Relaxed surfaces of Tl2Cd4Hf6N3 (P-3m1)

Miller indices refer to the conventional cell with roughly a = 3.3 Å, c = 59.2 Å. A slab's termination, or an adsorbate's site, needn't be the most stable one. Unless it was free, the lattice is the bulk crystal's, which may come from another functional.

A (0001) slab (8 Cd, 12 Hf, 6 N and 4 Tl atoms), relaxed in RPBE:
30
Lattice="3.2526 0 0 -1.6263 2.8168 0 0 0 71.7795" pbc="T T F"
Tl 1.626 0.939 6.682
Cd 0 1.878 9.601
Hf 1.626 0.939 12.095
N 0 0 13.332
Hf 0 1.878 14.589
Cd 1.626 0.939 17.085
Cd 0 1.878 19.57
Hf 1.626 0.939 22.065
N 0 0 23.31
Hf 0 1.878 24.577
Tl 1.626 0.939 27.109
Hf 0 1.878 29.642
N 0 0 30.91
Hf 1.626 0.939 32.153
Cd 0 1.878 34.647
Cd 1.626 0.939 37.133
Hf 0 1.878 39.627
N 0 0 40.869
Hf 1.626 0.939 42.138
Tl 0 1.878 44.67
Hf 1.626 0.939 47.202
N 0 0 48.469
Hf 0 1.878 49.715
Cd 1.626 0.939 52.209
Cd 0 1.878 54.695
Hf 1.626 0.939 57.19
N 0 0 58.448
Hf 0 1.878 59.684
Cd 1.626 0.939 62.178
Tl 0 1.878 65.097

A (0001) slab with O added as an adsorbate (24 Cd, 36 Hf, 18 N, 1 O and 12 Tl atoms), relaxed in RPBE with the first 84 atoms held:
91
Lattice="0 5.6336 0 -4.8789 2.8168 0 0 0 71.7795" pbc="T T F"
Tl -1.626 0.939 5.432
Tl -3.253 3.756 5.432
Tl 0 3.756 5.432
Cd -3.253 1.878 8.351
Cd 0 1.878 8.351
Cd -1.626 4.695 8.351
Hf -1.626 0.939 10.845
Hf -3.253 3.756 10.845
Hf 0 3.756 10.845
N 0 0 12.082
N -1.626 2.817 12.082
N -3.253 5.634 12.082
Hf -3.253 1.878 13.339
Hf 0 1.878 13.339
Hf -1.626 4.695 13.339
Cd -1.626 0.939 15.835
Cd -3.253 3.756 15.835
Cd 0 3.756 15.835
Cd -3.253 1.878 18.32
Cd 0 1.878 18.32
Cd -1.626 4.695 18.32
Hf -1.626 0.939 20.815
Hf -3.253 3.756 20.815
Hf 0 3.756 20.815
N 0 0 22.06
N -1.626 2.817 22.06
N -3.253 5.634 22.06
Hf -3.253 1.878 23.327
Hf 0 1.878 23.327
Hf -1.626 4.695 23.327
Tl -1.626 0.939 25.859
Tl -3.253 3.756 25.859
Tl 0 3.756 25.859
Hf -3.253 1.878 28.392
Hf 0 1.878 28.392
Hf -1.626 4.695 28.392
N 0 0 29.66
N -1.626 2.817 29.66
N -3.253 5.634 29.66
Hf -1.626 0.939 30.903
Hf -3.253 3.756 30.903
Hf 0 3.756 30.903
Cd -3.253 1.878 33.397
Cd 0 1.878 33.397
Cd -1.626 4.695 33.397
Cd -1.626 0.939 35.883
Cd -3.253 3.756 35.883
Cd 0 3.756 35.883
Hf -3.253 1.878 38.377
Hf 0 1.878 38.377
Hf -1.626 4.695 38.377
N 0 0 39.619
N -1.626 2.817 39.619
N -3.253 5.634 39.619
Hf -1.626 0.939 40.888
Hf -3.253 3.756 40.888
Hf 0 3.756 40.888
Tl -3.253 1.878 43.42
Tl 0 1.878 43.42
Tl -1.626 4.695 43.42
Hf -1.626 0.939 45.952
Hf -3.253 3.756 45.952
Hf 0 3.756 45.952
N 0 0 47.219
N -1.626 2.817 47.219
N -3.253 5.634 47.219
Hf -3.253 1.878 48.465
Hf 0 1.878 48.465
Hf -1.626 4.695 48.465
Cd -1.626 0.939 50.959
Cd -3.253 3.756 50.959
Cd 0 3.756 50.959
Cd -3.253 1.878 53.445
Cd 0 1.878 53.445
Cd -1.626 4.695 53.445
Hf -1.626 0.939 55.94
Hf -3.253 3.756 55.94
Hf 0 3.756 55.94
N 0 0 57.198
N -1.626 2.817 57.198
N -3.253 5.634 57.198
Hf -3.253 1.878 58.434
Hf 0 1.878 58.434
Hf -1.626 4.695 58.434
Cd -3.28 3.727 60.911
Cd -0.005 3.756 60.929
Cd -1.602 0.958 60.965
Tl -2.509 5.04 63.757
Tl -0.753 2.438 64.093
O -1.129 6.128 65.246
Tl -4.24 8.017 66.328

A (0001) slab with O added as an adsorbate (24 Cd, 36 Hf, 18 N, 1 O and 12 Tl atoms), relaxed in RPBE with the first 84 atoms held:
91
Lattice="0 5.6336 0 -4.8789 2.8168 0 0 0 71.7795" pbc="T T F"
Tl -1.626 0.939 5.432
Tl -3.253 3.756 5.432
Tl 0 3.756 5.432
Cd -3.253 1.878 8.351
Cd 0 1.878 8.351
Cd -1.626 4.695 8.351
Hf -1.626 0.939 10.845
Hf -3.253 3.756 10.845
Hf 0 3.756 10.845
N 0 0 12.082
N -1.626 2.817 12.082
N -3.253 5.634 12.082
Hf -3.253 1.878 13.339
Hf 0 1.878 13.339
Hf -1.626 4.695 13.339
Cd -1.626 0.939 15.835
Cd -3.253 3.756 15.835
Cd 0 3.756 15.835
Cd -3.253 1.878 18.32
Cd 0 1.878 18.32
Cd -1.626 4.695 18.32
Hf -1.626 0.939 20.815
Hf -3.253 3.756 20.815
Hf 0 3.756 20.815
N 0 0 22.06
N -1.626 2.817 22.06
N -3.253 5.634 22.06
Hf -3.253 1.878 23.327
Hf 0 1.878 23.327
Hf -1.626 4.695 23.327
Tl -1.626 0.939 25.859
Tl -3.253 3.756 25.859
Tl 0 3.756 25.859
Hf -3.253 1.878 28.392
Hf 0 1.878 28.392
Hf -1.626 4.695 28.392
N 0 0 29.66
N -1.626 2.817 29.66
N -3.253 5.634 29.66
Hf -1.626 0.939 30.903
Hf -3.253 3.756 30.903
Hf 0 3.756 30.903
Cd -3.253 1.878 33.397
Cd 0 1.878 33.397
Cd -1.626 4.695 33.397
Cd -1.626 0.939 35.883
Cd -3.253 3.756 35.883
Cd 0 3.756 35.883
Hf -3.253 1.878 38.377
Hf 0 1.878 38.377
Hf -1.626 4.695 38.377
N 0 0 39.619
N -1.626 2.817 39.619
N -3.253 5.634 39.619
Hf -1.626 0.939 40.888
Hf -3.253 3.756 40.888
Hf 0 3.756 40.888
Tl -3.253 1.878 43.42
Tl 0 1.878 43.42
Tl -1.626 4.695 43.42
Hf -1.626 0.939 45.952
Hf -3.253 3.756 45.952
Hf 0 3.756 45.952
N 0 0 47.219
N -1.626 2.817 47.219
N -3.253 5.634 47.219
Hf -3.253 1.878 48.465
Hf 0 1.878 48.465
Hf -1.626 4.695 48.465
Cd -1.626 0.939 50.959
Cd -3.253 3.756 50.959
Cd 0 3.756 50.959
Cd -3.253 1.878 53.445
Cd 0 1.878 53.445
Cd -1.626 4.695 53.445
Hf -1.626 0.939 55.94
Hf -3.253 3.756 55.94
Hf 0 3.756 55.94
N 0 0 57.198
N -1.626 2.817 57.198
N -3.253 5.634 57.198
Hf -3.253 1.878 58.434
Hf 0 1.878 58.434
Hf -1.626 4.695 58.434
Cd -3.253 3.756 60.906
Cd 0 3.756 60.906
Cd -1.626 0.939 60.961
Tl -3.362 1.941 64.142
Tl -1.626 4.569 64.142
Tl -4.77 4.758 64.142
O -1.626 0.939 65.199

A (0001) slab with O added as an adsorbate (24 Cd, 36 Hf, 18 N, 1 O and 12 Tl atoms), relaxed in RPBE with the first 84 atoms held:
91
Lattice="0 5.6336 0 -4.8789 2.8168 0 0 0 71.7795" pbc="T T F"
Tl -1.626 0.939 5.432
Tl -3.253 3.756 5.432
Tl 0 3.756 5.432
Cd -3.253 1.878 8.351
Cd 0 1.878 8.351
Cd -1.626 4.695 8.351
Hf -1.626 0.939 10.845
Hf -3.253 3.756 10.845
Hf 0 3.756 10.845
N 0 0 12.082
N -1.626 2.817 12.082
N -3.253 5.634 12.082
Hf -3.253 1.878 13.339
Hf 0 1.878 13.339
Hf -1.626 4.695 13.339
Cd -1.626 0.939 15.835
Cd -3.253 3.756 15.835
Cd 0 3.756 15.835
Cd -3.253 1.878 18.32
Cd 0 1.878 18.32
Cd -1.626 4.695 18.32
Hf -1.626 0.939 20.815
Hf -3.253 3.756 20.815
Hf 0 3.756 20.815
N 0 0 22.06
N -1.626 2.817 22.06
N -3.253 5.634 22.06
Hf -3.253 1.878 23.327
Hf 0 1.878 23.327
Hf -1.626 4.695 23.327
Tl -1.626 0.939 25.859
Tl -3.253 3.756 25.859
Tl 0 3.756 25.859
Hf -3.253 1.878 28.392
Hf 0 1.878 28.392
Hf -1.626 4.695 28.392
N 0 0 29.66
N -1.626 2.817 29.66
N -3.253 5.634 29.66
Hf -1.626 0.939 30.903
Hf -3.253 3.756 30.903
Hf 0 3.756 30.903
Cd -3.253 1.878 33.397
Cd 0 1.878 33.397
Cd -1.626 4.695 33.397
Cd -1.626 0.939 35.883
Cd -3.253 3.756 35.883
Cd 0 3.756 35.883
Hf -3.253 1.878 38.377
Hf 0 1.878 38.377
Hf -1.626 4.695 38.377
N 0 0 39.619
N -1.626 2.817 39.619
N -3.253 5.634 39.619
Hf -1.626 0.939 40.888
Hf -3.253 3.756 40.888
Hf 0 3.756 40.888
Tl -3.253 1.878 43.42
Tl 0 1.878 43.42
Tl -1.626 4.695 43.42
Hf -1.626 0.939 45.952
Hf -3.253 3.756 45.952
Hf 0 3.756 45.952
N 0 0 47.219
N -1.626 2.817 47.219
N -3.253 5.634 47.219
Hf -3.253 1.878 48.465
Hf 0 1.878 48.465
Hf -1.626 4.695 48.465
Cd -1.626 0.939 50.959
Cd -3.253 3.756 50.959
Cd 0 3.756 50.959
Cd -3.253 1.878 53.445
Cd 0 1.878 53.445
Cd -1.626 4.695 53.445
Hf -1.626 0.939 55.94
Hf -3.253 3.756 55.94
Hf 0 3.756 55.94
N 0 0 57.198
N -1.626 2.817 57.198
N -3.253 5.634 57.198
Hf -3.253 1.878 58.434
Hf 0 1.878 58.434
Hf -1.626 4.695 58.434
Cd -3.266 3.752 60.871
Cd -0.004 3.768 60.871
Cd -1.58 6.545 61.009
O -1.629 6.564 63.259
Tl -2.196 3.226 63.723
Tl -3.904 5.9 63.72
Tl -0.655 5.996 65.38

A (0001) slab with O added as an adsorbate (24 Cd, 36 Hf, 18 N, 1 O and 12 Tl atoms), relaxed in RPBE with the first 84 atoms held:
91
Lattice="0 5.6336 0 -4.8789 2.8168 0 0 0 71.7795" pbc="T T F"
Tl -1.626 0.939 5.432
Tl -3.253 3.756 5.432
Tl 0 3.756 5.432
Cd -3.253 1.878 8.351
Cd 0 1.878 8.351
Cd -1.626 4.695 8.351
Hf -1.626 0.939 10.845
Hf -3.253 3.756 10.845
Hf 0 3.756 10.845
N 0 0 12.082
N -1.626 2.817 12.082
N -3.253 5.634 12.082
Hf -3.253 1.878 13.339
Hf 0 1.878 13.339
Hf -1.626 4.695 13.339
Cd -1.626 0.939 15.835
Cd -3.253 3.756 15.835
Cd 0 3.756 15.835
Cd -3.253 1.878 18.32
Cd 0 1.878 18.32
Cd -1.626 4.695 18.32
Hf -1.626 0.939 20.815
Hf -3.253 3.756 20.815
Hf 0 3.756 20.815
N 0 0 22.06
N -1.626 2.817 22.06
N -3.253 5.634 22.06
Hf -3.253 1.878 23.327
Hf 0 1.878 23.327
Hf -1.626 4.695 23.327
Tl -1.626 0.939 25.859
Tl -3.253 3.756 25.859
Tl 0 3.756 25.859
Hf -3.253 1.878 28.392
Hf 0 1.878 28.392
Hf -1.626 4.695 28.392
N 0 0 29.66
N -1.626 2.817 29.66
N -3.253 5.634 29.66
Hf -1.626 0.939 30.903
Hf -3.253 3.756 30.903
Hf 0 3.756 30.903
Cd -3.253 1.878 33.397
Cd 0 1.878 33.397
Cd -1.626 4.695 33.397
Cd -1.626 0.939 35.883
Cd -3.253 3.756 35.883
Cd 0 3.756 35.883
Hf -3.253 1.878 38.377
Hf 0 1.878 38.377
Hf -1.626 4.695 38.377
N 0 0 39.619
N -1.626 2.817 39.619
N -3.253 5.634 39.619
Hf -1.626 0.939 40.888
Hf -3.253 3.756 40.888
Hf 0 3.756 40.888
Tl -3.253 1.878 43.42
Tl 0 1.878 43.42
Tl -1.626 4.695 43.42
Hf -1.626 0.939 45.952
Hf -3.253 3.756 45.952
Hf 0 3.756 45.952
N 0 0 47.219
N -1.626 2.817 47.219
N -3.253 5.634 47.219
Hf -3.253 1.878 48.465
Hf 0 1.878 48.465
Hf -1.626 4.695 48.465
Cd -1.626 0.939 50.959
Cd -3.253 3.756 50.959
Cd 0 3.756 50.959
Cd -3.253 1.878 53.445
Cd 0 1.878 53.445
Cd -1.626 4.695 53.445
Hf -1.626 0.939 55.94
Hf -3.253 3.756 55.94
Hf 0 3.756 55.94
N 0 0 57.198
N -1.626 2.817 57.198
N -3.253 5.634 57.198
Hf -3.253 1.878 58.434
Hf 0 1.878 58.434
Hf -1.626 4.695 58.434
Cd -3.252 3.754 60.875
Cd -4.876 6.572 60.873
Cd -1.682 0.971 60.997
O -1.692 0.982 63.251
Tl -1.132 4.31 63.708
Tl -4.298 4.461 63.715
Tl -2.65 7.159 65.385
